Relaxed crystal structures

EuCd (Pm-3m), relaxed in r2SCAN:
{"group": "Pm-3m", "cell": {"a": 3.907}, "sites": [["Eu", "1a", 0, 0, 0], ["Cd", "1b", 0.5, 0.5, 0.5]]}

EuCd2 (Imma), relaxed in r2SCAN:
{"group": "Imma", "cell": {"a": 5, "b": 7.791, "c": 8.428}, "sites": [["Eu", "4e", 0, 0.25, 0.541], ["Cd", "8h", 0, 0.0497, 0.1655]]}

LiEu2Cd (I4/mmm), relaxed in r2SCAN:
{"group": "I4/mmm", "cell": {"a": 5.672, "c": 7.606}, "sites": [["Li", "2a", 0, 0, 0], ["Eu", "4d", 0, 0.5, 0.25], ["Cd", "2b", 0, 0, 0.5]]}

LiLaEuCd (F-43m), relaxed in r2SCAN:
{"group": "F-43m", "cell": {"a": 7.865}, "sites": [["Eu", "4c", 0.25, 0.25, 0.25], ["La", "4d", 0.75, 0.75, 0.75], ["Cd", "4a", 0, 0, 0], ["Li", "4b", 0.5, 0.5, 0.5]]}

LiEu2In (Fm-3m), relaxed in r2SCAN:
{"group": "Fm-3m", "cell": {"a": 7.908}, "sites": [["Eu", "8c", 0.25, 0.25, 0.25], ["In", "4a", 0, 0, 0], ["Li", "4b", 0.5, 0.5, 0.5]]}

BaEuCd2 (Fm-3m), relaxed in PBE:
{"group": "Fm-3m", "cell": {"a": 8.215}, "sites": [["Cd", "8c", 0.25, 0.25, 0.25], ["Eu", "4a", 0, 0, 0], ["Ba", "4b", 0.5, 0.5, 0.5]]}

LiEuCdIn (F-43m), relaxed in r2SCAN:
{"group": "F-43m", "cell": {"a": 7.216}, "sites": [["In", "4a", 0, 0, 0], ["Eu", "4b", 0.5, 0.5, 0.5], ["Cd", "4c", 0.25, 0.25, 0.25], ["Li", "4d", 0.75, 0.75, 0.75]]}

Li2EuCd (Fm-3m), relaxed in r2SCAN:
{"group": "Fm-3m", "cell": {"a": 7.233}, "sites": [["Cd", "4a", 0, 0, 0], ["Eu", "4b", 0.5, 0.5, 0.5], ["Li", "8c", 0.25, 0.25, 0.25]]}

LiEuCdGe (F-43m), relaxed in r2SCAN:
{"group": "F-43m", "cell": {"a": 7.019}, "sites": [["Ge", "4a", 0, 0, 0], ["Eu", "4b", 0.5, 0.5, 0.5], ["Cd", "4c", 0.25, 0.25, 0.25], ["Li", "4d", 0.75, 0.75, 0.75]]}

EuCdSi (P63/mmc), relaxed in r2SCAN:
{"group": "P6_3/mmc", "cell": {"a": 4.537, "c": 8.251}, "sites": [["Eu", "2a", 0, 0, 0], ["Cd", "2d", "1/3", "2/3", 0.75], ["Si", "2c", "1/3", "2/3", 0.25]]}

EuCdSi (P-6m2), relaxed in r2SCAN:
{"group": "P-6m2", "cell": {"a": 4.438, "c": 4.441}, "sites": [["Eu", "1a", 0, 0, 0], ["Cd", "1d", "1/3", "2/3", 0.5], ["Si", "1f", "2/3", "1/3", 0.5]]}

BaEuCd2 (Fm-3m), relaxed in r2SCAN:
{"group": "Fm-3m", "cell": {"a": 8.17}, "sites": [["Cd", "8c", 0.25, 0.25, 0.25], ["Eu", "4a", 0, 0, 0], ["Ba", "4b", 0.5, 0.5, 0.5]]}

Eu2CdZn (Fm-3m), relaxed in r2SCAN:
{"group": "Fm-3m", "cell": {"a": 7.642}, "sites": [["Eu", "8c", 0.25, 0.25, 0.25], ["Cd", "4a", 0, 0, 0], ["Zn", "4b", 0.5, 0.5, 0.5]]}

EuCdSi (P-62m), relaxed in r2SCAN:
{"group": "P-62m", "cell": {"a": 7.33, "c": 4.52}, "sites": [["Eu", "3g", 0.5823, 0, 0.5], ["Cd", "3f", 0.252, 0, 0], ["Si", "2c", "1/3", "2/3", 0], ["Si", "1b", 0, 0, 0.5]]}
